Relaxed structures: InAlSe3

In InAlSe3, a fraction x of the Al atoms was replaced by Ga. Every composition used one cell of 10 atoms with 2 of these sites, and the atoms and the lattice relaxed.

InAlSe3 (Cc), relaxed in HSEsol (our DFT code):
{"group": "Cc", "cell": {"a": 6.806, "b": 12.069, "c": 6.73, "beta": 105.47}, "sites": [["Al", "4a", 0.4704, 0.0809, 0.9906], ["In", "4a", 0.0011, 0.246, 0.9989], ["Se", "4a", 0.1027, 0.2462, 0.3993], ["Se", "4a", 0.1208, 0.0749, 0.8554], ["Se", "4a", 0.1295, 0.4279, 0.8596]]}

InAlSe3 (Cc), relaxed in vdW-DF2 (SIESTA):
{"group": "Cc", "cell": {"a": 7.138, "b": 12.596, "c": 7.048, "beta": 105.38}, "sites": [["Al", "4a", 0.471, 0.08, 0.9892], ["In", "4a", 0.0005, 0.2435, 0.9995], ["Se", "4a", 0.0996, 0.2461, 0.4033], ["Se", "4a", 0.1249, 0.0727, 0.856], ["Se", "4a", 0.1286, 0.4294, 0.8558]]}

In2AlGaSe6 (P1), relaxed in HSE06 (our DFT code):
10
Lattice="3.4622 -6.1546 0.014 3.4582 6.1523 0.0122 -1.8224 -0.0003 6.5685" pbc="T T T"
In 3.436 -3.119 0.022
Al 3.645 0.994 0.072
Se 2.532 3.066 0.686
Se 2.345 -0.881 0.931
Se 5.793 0.955 0.947
In 2.541 3.113 3.308
Ga 2.755 -0.99 3.364
Se 1.638 -3.092 3.97
Se 4.923 -0.949 4.237
Se 1.424 0.89 4.23

In2AlGaSe6 (P1), relaxed in PBEsol (our DFT code):
10
Lattice="3.4127 -6.0121 -0.0063 3.4102 6.0106 -0.0081 -1.835 -0.0006 6.5012" pbc="T T T"
In 3.398 -3.048 -0.001
Al 3.589 0.986 0.056
Se 2.542 3.107 0.633
Se 2.225 -0.852 0.891
Se 5.737 0.881 0.95
Ga 2.686 -0.985 3.314
In 2.497 3.044 3.251
Se 1.641 -3.128 3.884
Se 4.852 -0.872 4.199
Se 1.3 0.859 4.152

In2AlGaSe6 (P1), relaxed in HSEsol (our DFT code):
10
Lattice="3.4086 -6.0262 -0.0029 3.4056 6.0245 -0.0029 -1.8244 0.0004 6.4878" pbc="T T T"
In 3.391 -3.061 0.009
Al 3.586 0.977 0.057
Se 2.516 3.06 0.655
Se 2.258 -0.867 0.897
Se 5.722 0.897 0.931
Ga 2.689 -0.975 3.307
In 2.494 3.057 3.253
Se 1.618 -3.079 3.9
Se 1.34 0.873 4.149
Se 4.842 -0.89 4.174

In2AlGaSe6 (P1), relaxed in vdW-DF2 (SIESTA):
10
Lattice="3.5818 -6.2949 -0.0023 3.5789 6.2932 -0.0114 -1.9245 -0.0044 6.8206" pbc="T T T"
In 3.563 -3.225 -0.001
Al 3.756 1.016 0.062
Se 2.663 3.199 0.668
Se 2.366 -0.886 0.932
Se 5.98 0.912 0.959
In 2.628 3.218 3.414
Ga 2.825 -1.012 3.49
Se 1.726 -3.262 4.074
Se 5.094 -0.897 4.396
Se 1.38 0.915 4.389

InGaSe3 (Cc), relaxed in PBEsol (our DFT code):
{"group": "Cc", "cell": {"a": 6.831, "b": 11.996, "c": 6.77, "beta": 106.31}, "sites": [["Ga", "4a", 0.4701, 0.082, 0.9894], ["In", "4a", 0.0001, 0.2468, 0.9983], ["Se", "4a", 0.0994, 0.2394, 0.401], ["Se", "4a", 0.1153, 0.0721, 0.8522], ["Se", "4a", 0.1396, 0.4287, 0.863]]}

InGaSe3 (Cc), relaxed in r2SCAN (our DFT code):
{"group": "Cc", "cell": {"a": 6.904, "b": 12.233, "c": 6.825, "beta": 105.75}, "sites": [["Ga", "4a", 0.4694, 0.0804, 0.99], ["In", "4a", 0.0012, 0.2466, 0.9974], ["Se", "4a", 0.1036, 0.2472, 0.3972], ["Se", "4a", 0.12, 0.0747, 0.8589], ["Se", "4a", 0.1304, 0.428, 0.8603]]}

InGaSe3 (Cc), relaxed in HSEsol (our DFT code):
{"group": "Cc", "cell": {"a": 6.821, "b": 12.032, "c": 6.75, "beta": 106.05}, "sites": [["Ga", "4a", 0.4699, 0.081, 0.9902], ["In", "4a", 0.0005, 0.2463, 0.9976], ["Se", "4a", 0.1024, 0.2443, 0.398], ["Se", "4a", 0.1178, 0.0734, 0.856], ["Se", "4a", 0.1339, 0.4277, 0.862]]}
